Relaxed crystal structures

ZrTa5C3 (P31m), relaxed in r2SCAN:
{"group": "P31m", "cell": {"a": 5.443, "c": 5.01}, "sites": [["Zr", "1a", 0, 0, 0.265], ["Ta", "2b", "1/3", "2/3", 0.254], ["Ta", "3c", 0.6639, 0, 0.7531], ["C", "3c", 0.339, 0, 0.0002]]}

ZrNb3Al2C2 (P3m1), relaxed in PBEsol:
{"group": "P3m1", "cell": {"a": 3.13, "c": 14.048}, "sites": [["C", "1a", 0, 0, 0], ["Zr", "1b", "1/3", "2/3", 0.0956], ["Al", "1c", "2/3", "1/3", 0.2662], ["Nb", "1b", "1/3", "2/3", 0.4249], ["C", "1a", 0, 0, 0.5112], ["Nb", "1c", "2/3", "1/3", 0.5981], ["Al", "1b", "1/3", "2/3", 0.7557], ["Nb", "1c", "2/3", "1/3", 0.9141]]}

ZrTi3Sn2C2 (P3m1), relaxed in r2SCAN:
{"group": "P3m1", "cell": {"a": 3.209, "c": 14.05}, "sites": [["C", "1a", 0, 0, 0], ["Zr", "1b", "1/3", "2/3", 0.0965], ["Sn", "1c", "2/3", "1/3", 0.2738], ["Ti", "1b", "1/3", "2/3", 0.4381], ["C", "1a", 0, 0, 0.5164], ["Ti", "1c", "2/3", "1/3", 0.5944], ["Sn", "1b", "1/3", "2/3", 0.7593], ["Ti", "1c", "2/3", "1/3", 0.9243]]}

Zr2CSb (P63/mmc), relaxed in PBEsol:
{"group": "P6_3/mmc", "cell": {"a": 3.407, "c": 13.92}, "sites": [["Zr", "4f", "1/3", "2/3", 0.0877], ["Sb", "2d", "1/3", "2/3", 0.75], ["C", "2a", 0, 0, 0]]}

ZrNb3Sn2C2 (P3m1), relaxed in PBEsol:
{"group": "P3m1", "cell": {"a": 3.242, "c": 14.036}, "sites": [["C", "1a", 0, 0, 0], ["Zr", "1b", "1/3", "2/3", 0.0917], ["Sn", "1c", "2/3", "1/3", 0.265], ["Nb", "1b", "1/3", "2/3", 0.4286], ["C", "1a", 0, 0, 0.5095], ["Nb", "1c", "2/3", "1/3", 0.5906], ["Sn", "1b", "1/3", "2/3", 0.7541], ["Nb", "1c", "2/3", "1/3", 0.9174]]}

Hf3ZrPb2C2 (P3m1), relaxed in r2SCAN:
{"group": "P3m1", "cell": {"a": 3.377, "c": 14.689}, "sites": [["C", "1a", 0, 0, 0], ["Zr", "1b", "1/3", "2/3", 0.0859], ["Pb", "1c", "2/3", "1/3", 0.2558], ["Hf", "1b", "1/3", "2/3", 0.4235], ["C", "1a", 0, 0, 0.505], ["Hf", "1c", "2/3", "1/3", 0.5859], ["Pb", "1b", "1/3", "2/3", 0.7534], ["Hf", "1c", "2/3", "1/3", 0.9212]]}

Hf3ZrSn2C2 (P3m1), relaxed in r2SCAN:
{"group": "P3m1", "cell": {"a": 3.339, "c": 14.5}, "sites": [["C", "1a", 0, 0, 0], ["Zr", "1b", "1/3", "2/3", 0.0892], ["Sn", "1c", "2/3", "1/3", 0.2559], ["Hf", "1b", "1/3", "2/3", 0.4204], ["C", "1a", 0, 0, 0.5049], ["Hf", "1c", "2/3", "1/3", 0.5891], ["Sn", "1b", "1/3", "2/3", 0.7533], ["Hf", "1c", "2/3", "1/3", 0.9178]]}
